Relaxed structures from a DFT study of these cases:
- Rh (Fm-3m)
- pseudomorphic Rh on Mo(110)

They can include metastable forms and reference structures, such as a clean host or a free molecule. Learned potentials proposed many of the starting structures, and made any amorphous part.

Whole layers (Mo8Rh), relaxed in r2SCAN+rVV10 with the first 2 atoms held:
9
Lattice="2.7222 0 0 1.8148 2.5665 0 0 0 37.6" pbc="T T F"
Mo 0 0 2
Mo 0.907 1.283 4.223
Mo 0.001 0.001 6.449
Mo 0.91 1.283 8.674
Mo 1.819 2.564 10.902
Mo 0.911 1.28 13.123
Mo 2.717 0.005 15.344
Mo 3.603 1.305 17.579
Rh 2.243 2.262 19.567

Whole layers (Mo8Rh), relaxed in PBEsol with the first 2 atoms held:
9
Lattice="2.7103 0 0 1.8069 2.5553 0 0 0 37.4361" pbc="T T F"
Mo 0 0 1.991
Mo 0.903 1.278 4.204
Mo 2.71 0 6.419
Mo 0.904 1.278 8.633
Mo 1.808 2.554 10.853
Mo 0.905 1.278 13.063
Mo 2.701 0.008 15.272
Mo 3.579 1.304 17.499
Rh 2.231 2.253 19.485

Whole layers (Mo8Rh), relaxed in rev-vdW-DF2 with the first 2 atoms held:
9
Lattice="2.7268 0 0 1.8179 2.5708 0 0 0 37.6635" pbc="T T F"
Mo 0 0 2.003
Mo 0.909 1.285 4.23
Mo 4.544 2.571 6.458
Mo 0.909 1.285 8.684
Mo 1.819 2.569 10.917
Mo 0.91 1.284 13.141
Mo 2.717 0.007 15.363
Mo 3.601 1.312 17.601
Rh 2.248 2.266 19.604

Whole layers (Mo8Rh), relaxed in RPBE with the first 2 atoms held:
9
Lattice="2.7495 0 0 1.833 2.5923 0 0 0 37.9779" pbc="T T F"
Mo 0 0 2.02
Mo 0.917 1.296 4.265
Mo 2.749 0 6.514
Mo 3.665 1.296 8.759
Mo 1.833 2.591 11.011
Mo 3.664 1.295 13.253
Mo 2.737 0.008 15.494
Mo 3.627 1.319 17.752
Rh 2.261 2.281 19.772

Whole layers (Mo8Rh2, net moment 1.5 μB), relaxed in r2SCAN+rVV10 with the first 2 atoms held:
10
Lattice="2.7222 0 0 1.8148 2.5665 0 0 0 37.6" pbc="T T F"
Mo 0 0 2
Mo 0.907 1.283 4.223
Mo 1.815 2.566 6.449
Mo 0.907 1.283 8.673
Mo 1.815 2.566 10.901
Mo 0.91 1.28 13.122
Mo 1.827 2.557 15.345
Mo 0.926 1.268 17.566
Rh 2.339 0.27 19.627
Rh 1.014 1.208 21.709

Whole layers (Mo8Rh2, net moment 1.5 μB), relaxed in r2SCAN+rVV10 with the first 2 atoms held:
10
Lattice="2.7222 0 0 1.8148 2.5665 0 0 0 37.6" pbc="T T F"
Mo 0 0 2
Mo 0.907 1.283 4.223
Mo 2.722 0 6.449
Mo 0.907 1.283 8.673
Mo 4.536 2.566 10.901
Mo 3.626 1.285 13.122
Mo 2.709 0.009 15.345
Mo 3.61 1.298 17.565
Rh 2.195 2.296 19.626
Rh 3.52 1.358 21.709

Whole layers (Mo8Rh2), relaxed in PBEsol with the first 2 atoms held:
10
Lattice="2.7103 0 0 1.8069 2.5553 0 0 0 37.4361" pbc="T T F"
Mo 0 0 1.991
Mo 0.903 1.278 4.204
Mo 1.807 2.555 6.418
Mo 0.904 1.277 8.631
Mo 1.807 2.554 10.85
Mo 0.906 1.275 13.062
Mo 1.82 2.545 15.273
Mo 0.928 1.259 17.482
Rh 2.318 0.276 19.546
Rh 0.993 1.214 21.59

Whole layers (Mo8Rh2, net moment 0.2 μB), relaxed in rev-vdW-DF2 with the first 2 atoms held:
10
Lattice="2.7268 0 0 1.8179 2.5708 0 0 0 37.6635" pbc="T T F"
Mo 0 0 2.003
Mo 0.909 1.285 4.23
Mo 0 0 6.457
Mo 3.635 1.286 8.684
Mo 2.726 0 10.916
Mo 0.91 1.284 13.141
Mo 1.83 2.562 15.366
Mo 0.931 1.268 17.588
Rh 2.328 0.282 19.665
Rh 0.995 1.226 21.737

Whole layers (Mo8Rh2, net moment 1.1 μB), relaxed in RPBE with the first 2 atoms held:
10
Lattice="2.7495 0 0 1.833 2.5923 0 0 0 37.9779" pbc="T T F"
Mo 0 0 2.02
Mo 0.917 1.296 4.265
Mo 0 0 6.513
Mo 3.666 1.296 8.758
Mo 2.749 0 11.009
Mo 0.918 1.294 13.252
Mo 1.844 2.582 15.496
Mo 0.938 1.281 17.737
Rh 2.346 0.286 19.827
Rh 1.007 1.234 21.953

Whole layers (Mo8Rh3, net moment 0.7 μB), relaxed in r2SCAN+rVV10 with the first 2 atoms held:
11
Lattice="2.7222 0 0 1.8148 2.5665 0 0 0 37.6" pbc="T T F"
Mo 0 0 2
Mo 0.907 1.283 4.223
Mo 1.816 2.566 6.449
Mo 0.911 1.284 8.674
Mo 1.818 2.566 10.902
Mo 0.914 1.283 13.126
Mo 1.833 2.562 15.347
Mo 0.935 1.272 17.564
Rh 2.329 0.286 19.628
Rh 1.016 1.217 21.721
Rh 2.386 2.173 23.735

Whole layers (Mo8Rh3, net moment 2.2 μB), relaxed in r2SCAN+rVV10 with the first 2 atoms held:
11
Lattice="2.7222 0 0 1.8148 2.5665 0 0 0 37.6" pbc="T T F"
Mo 0 0 2
Mo 0.907 1.283 4.223
Mo 1.816 2.566 6.449
Mo 0.908 1.282 8.674
Mo 1.816 2.565 10.902
Mo 0.91 1.28 13.126
Mo 1.827 2.557 15.346
Mo 0.928 1.267 17.566
Rh 2.33 0.277 19.615
Rh 1.012 1.209 21.726
Rh 2.362 0.252 23.756

Whole layers (Mo8Rh3), relaxed in PBEsol with the first 2 atoms held:
11
Lattice="2.7103 0 0 1.8069 2.5553 0 0 0 37.4361" pbc="T T F"
Mo 0 0 1.991
Mo 0.903 1.278 4.204
Mo 0 0 6.419
Mo 3.613 1.278 8.631
Mo 2.708 0.001 10.85
Mo 3.612 1.278 13.064
Mo 1.814 2.547 15.272
Mo 0.92 1.265 17.486
Rh 2.298 0.291 19.543
Rh 0.999 1.21 21.628
Rh 2.35 0.256 23.614

Whole layers (Mo8Rh3), relaxed in rev-vdW-DF2 with the first 2 atoms held:
11
Lattice="2.7268 0 0 1.8179 2.5708 0 0 0 37.6635" pbc="T T F"
Mo 0 0 2.003
Mo 0.909 1.285 4.23
Mo 1.818 2.57 6.458
Mo 3.635 1.286 8.683
Mo 2.725 0.001 10.915
Mo 3.635 1.286 13.142
Mo 1.827 2.564 15.364
Mo 0.926 1.272 17.59
Rh 2.308 0.294 19.661
Rh 1.002 1.219 21.77
Rh 2.359 0.26 23.78

Whole layers (Mo8Rh3, net moment 0.4 μB), relaxed in RPBE with the first 2 atoms held:
11
Lattice="2.7495 0 0 1.833 2.5923 0 0 0 37.9779" pbc="T T F"
Mo 0 0 2.02
Mo 0.917 1.296 4.265
Mo 1.833 2.592 6.513
Mo 3.666 1.296 8.758
Mo 2.748 0.001 11.009
Mo 0.917 1.296 13.255
Mo 1.843 2.585 15.496
Mo 0.934 1.283 17.739
Rh 2.329 0.296 19.828
Rh 1.016 1.226 21.974
Rh 2.382 0.261 24.013

Whole layers (Mo8Rh), relaxed in r2SCAN+rVV10 with the first 2 atoms held:
9
Lattice="2.7222 0 0 1.8148 2.5665 0 0 0 37.6" pbc="T T F"
Mo 0 0 2
Mo 0.907 1.283 4.223
Mo 2.721 0.002 6.448
Mo 3.628 1.287 8.675
Mo 2.723 0.003 10.9
Mo 0.916 1.282 13.124
Mo 0.006 0 15.333
Rh 3.229 1.571 17.46
Mo 1.891 2.516 19.524

Whole layers (Mo8Rh), relaxed in PBEsol with the first 2 atoms held:
9
Lattice="2.7103 0 0 1.8069 2.5553 0 0 0 37.4361" pbc="T T F"
Mo 0 0 1.991
Mo 0.903 1.278 4.204
Mo 2.709 0.001 6.417
Mo 3.612 1.278 8.633
Mo 1.808 2.553 10.848
Mo 0.913 1.269 13.061
Mo 1.816 2.545 15.263
Rh 3.202 1.565 17.384
Mo 1.876 2.502 19.447

Whole layers (Mo8Rh), relaxed in rev-vdW-DF2 with the first 2 atoms held:
9
Lattice="2.7268 0 0 1.8179 2.5708 0 0 0 37.6635" pbc="T T F"
Mo 0 0 2.003
Mo 0.909 1.285 4.23
Mo 2.726 0.001 6.456
Mo 3.634 1.286 8.685
Mo 1.819 2.569 10.914
Mo 0.918 1.277 13.141
Mo 1.827 2.562 15.354
Rh 3.217 1.578 17.492
Mo 1.886 2.519 19.573

Whole layers (Mo8Rh), relaxed in RPBE with the first 2 atoms held:
9
Lattice="2.7495 0 0 1.833 2.5923 0 0 0 37.9779" pbc="T T F"
Mo 0 0 2.02
Mo 0.917 1.296 4.265
Mo 2.749 0.001 6.511
Mo 0.916 1.296 8.759
Mo 1.836 2.59 11.006
Mo 0.928 1.288 13.252
Mo 1.844 2.584 15.482
Rh 3.247 1.591 17.647
Mo 1.905 2.539 19.743
